Relaxed structures from a DFT study of these cases:
- HfCl4 adsorbed on a full inhibitor layer of 2,2,6,6-tetramethyl-3,5-heptanedione (enol) (bound by Hthd + NH2* → C11H19O2* + NH3; 1.7 per nm²) on amorphous Si3N4 with 4.3 NH2 and 4.3 NH per nm²
- the reaction N-H* + HfCl4 → N-HfCl3* + HCl at a full inhibitor layer of 2,2,6,6-tetramethyl-3,5-heptanedione (enol) (bound by Hthd + NH2* → C11H19O2* + NH3; 1.7 per nm²) on amorphous Si3N4 with 4.3 NH2 and 4.3 NH per nm²
- the reaction [C11H19O2]* + HfCl4 → Cl* + [C11H19O2]HfCl3 at a full inhibitor layer of 2,2,6,6-tetramethyl-3,5-heptanedione (enol) (bound by Hthd + NH2* → C11H19O2* + NH3; 1.7 per nm²) on amorphous Si3N4 with 4.3 NH2 and 4.3 NH per nm²
- HfCl4 adsorbed on a full inhibitor layer of 2,2,6,6-tetramethyl-3,5-heptanedione (enol) (bound by Hthd + NH2* → C11H19O2* + NH3; 1.7 per nm²), less one molecule per cell, on amorphous Si3N4 with 4.3 NH2 and 4.3 NH per nm²
- the reaction N-H* + HfCl4 → N-HfCl3* + HCl at a full inhibitor layer of 2,2,6,6-tetramethyl-3,5-heptanedione (enol) (bound by Hthd + NH2* → C11H19O2* + NH3; 1.7 per nm²), less one molecule per cell, on amorphous Si3N4 with 4.3 NH2 and 4.3 NH per nm²
- the reaction [C11H19O2]* + HfCl4 → Cl* + [C11H19O2]HfCl3 at a full inhibitor layer of 2,2,6,6-tetramethyl-3,5-heptanedione (enol) (bound by Hthd + NH2* → C11H19O2* + NH3; 1.7 per nm²), less one molecule per cell, on amorphous Si3N4 with 4.3 NH2 and 4.3 NH per nm²

They can include metastable forms and reference structures, such as a clean host or a free molecule. Learned potentials proposed many of the starting structures, and made any amorphous part.

A molecule (C11Cl3H19HfO2), relaxed in r2SCAN+rVV10:
36
C11Cl3H19HfO2
C -2.797 -1.366 -0.256
C -2.542 0.119 -0.5
C -3.384 0.958 0.477
C -2.927 0.482 -1.944
C -1.091 0.51 -0.303
O -0.853 1.767 -0.501
C -0.097 -0.388 0.058
C 1.238 0.004 0.233
O 1.609 1.213 0.069
C 2.339 -0.962 0.626
C 1.845 -2.394 0.814
C 2.951 -0.447 1.94
C 3.402 -0.921 -0.485
H -2.227 -1.994 -0.943
H -3.855 -1.577 -0.416
H -2.554 -1.657 0.768
H -4.44 0.726 0.332
H -3.235 2.023 0.302
H -3.124 0.734 1.514
H -2.776 1.544 -2.132
H -3.98 0.245 -2.105
H -2.336 -0.089 -2.664
H -0.36 -1.42 0.206
H 1.417 -2.8 -0.104
H 2.687 -3.028 1.093
H 1.101 -2.466 1.61
H 3.782 -1.093 2.227
H 3.321 0.571 1.825
H 2.216 -0.459 2.748
H 4.237 -1.565 -0.207
H 3.773 0.093 -0.631
H 2.994 -1.28 -1.432
Hf 0.734 3.044 -0.454
Cl 2.199 3.182 -2.267
Cl -0.784 4.755 -1.055
Cl 1.519 3.937 1.557
